Relaxed crystal structures

Li8CdTl3 (Cm), relaxed in r2SCAN:
{"group": "Cm", "cell": {"a": 9.398, "b": 9.497, "c": 5.56, "beta": 114.86}, "sites": [["Li", "2a", 0, 0, 0], ["Li", "2a", 0.1714, 0, 0.6791], ["Li", "2a", 0.5016, 0, 0.9935], ["Li", "2a", 0.6719, 0, 0.6854], ["Li", "4b", 0.0849, 0.2519, 0.3371], ["Li", "4b", 0.4143, 0.2492, 0.6555], ["Cd", "2a", 0.3395, 0, 0.3478], ["Tl", "2a", 0.8406, 0, 0.3593], ["Tl", "4b", 0.2456, 0.2462, 0.9823]]}

Li5Tl2 (R-3m), relaxed in r2SCAN:
{"group": "R-3m", "cell": {"a": 4.699, "c": 20.362}, "sites": [["Li", "3a", 0, 0, 0], ["Li", "6c", 0, 0, 0.1455], ["Li", "6c", 0, 0, 0.2872], ["Tl", "6c", 0, 0, 0.4257]]}

Li3CdTl2 (P4/mmm), relaxed in r2SCAN:
{"group": "P4/mmm", "cell": {"a": 3.427, "c": 10.016}, "sites": [["Li", "1a", 0, 0, 0], ["Li", "2g", 0, 0, 0.339], ["Cd", "1d", 0.5, 0.5, 0.5], ["Tl", "2h", 0.5, 0.5, 0.1724]]}

Li3Cd (I4/mmm), relaxed in r2SCAN:
{"group": "I4/mmm", "cell": {"a": 4.309, "c": 7.908}, "sites": [["Li", "2a", 0, 0, 0], ["Li", "4d", 0, 0.5, 0.25], ["Cd", "2b", 0, 0, 0.5]]}

Li2Tl (Cmcm), relaxed in r2SCAN:
{"group": "Cmcm", "cell": {"a": 4.726, "b": 10.058, "c": 4.784}, "sites": [["Li", "4c", 0, 0.0839, 0.25], ["Li", "4c", 0, 0.742, 0.25], ["Tl", "4c", 0, 0.4049, 0.25]]}

LiCd6 (P4/mmm), relaxed in r2SCAN:
{"group": "P4/mmm", "cell": {"a": 4.734, "c": 6.81}, "sites": [["Li", "1a", 0, 0, 0], ["Cd", "1b", 0, 0, 0.5], ["Cd", "1c", 0.5, 0.5, 0], ["Cd", "4i", 0, 0.5, 0.2614]]}

Li5Cd7 (C2/m), relaxed in r2SCAN:
{"group": "C2/m", "cell": {"a": 9.783, "b": 4.788, "c": 10.112, "beta": 108.94}, "sites": [["Li", "2a", 0, 0, 0], ["Li", "4i", 0.1643, 0, 0.4879], ["Li", "4i", 0.2517, 0, 0.2448], ["Cd", "2d", 0, 0.5, 0.5], ["Cd", "4i", 0.0876, 0, 0.7431], ["Cd", "4i", 0.3388, 0, 0.0028], ["Cd", "4i", 0.4044, 0, 0.7388]]}

Li2Cd5 (C2/c), relaxed in r2SCAN:
{"group": "C2/c", "cell": {"a": 13.408, "b": 5.261, "c": 7.775, "beta": 94.55}, "sites": [["Li", "8f", 0.0724, 0.1693, 0.1072], ["Cd", "4e", 0, 0.6723, 0.25], ["Cd", "8f", 0.1375, 0.3271, 0.4601], ["Cd", "8f", 0.2107, 0.1642, 0.8251]]}

LiCd3 (P63/mmc), relaxed in r2SCAN:
{"group": "P6_3/mmc", "cell": {"a": 6.115, "c": 4.831}, "sites": [["Li", "2c", "1/3", "2/3", 0.25], ["Cd", "6h", 0.8305, 0.661, 0.25]]}

Li8Cd3 (R-3m), relaxed in r2SCAN:
{"group": "R-3m", "cell": {"a": 4.696, "c": 31.608}, "sites": [["Li", "6c", 0, 0, 0.0899], ["Li", "6c", 0, 0, 0.1796], ["Li", "6c", 0, 0, 0.2708], ["Li", "6c", 0, 0, 0.3635], ["Cd", "3a", 0, 0, 0], ["Cd", "6c", 0, 0, 0.4539]]}

CdTl8 (I4/mmm), relaxed in r2SCAN:
{"group": "I4/mmm", "cell": {"a": 10.36, "c": 4.862}, "sites": [["Cd", "2a", 0, 0, 0], ["Tl", "8h", 0.3367, 0.3367, 0], ["Tl", "8i", 0.3284, 0, 0]]}
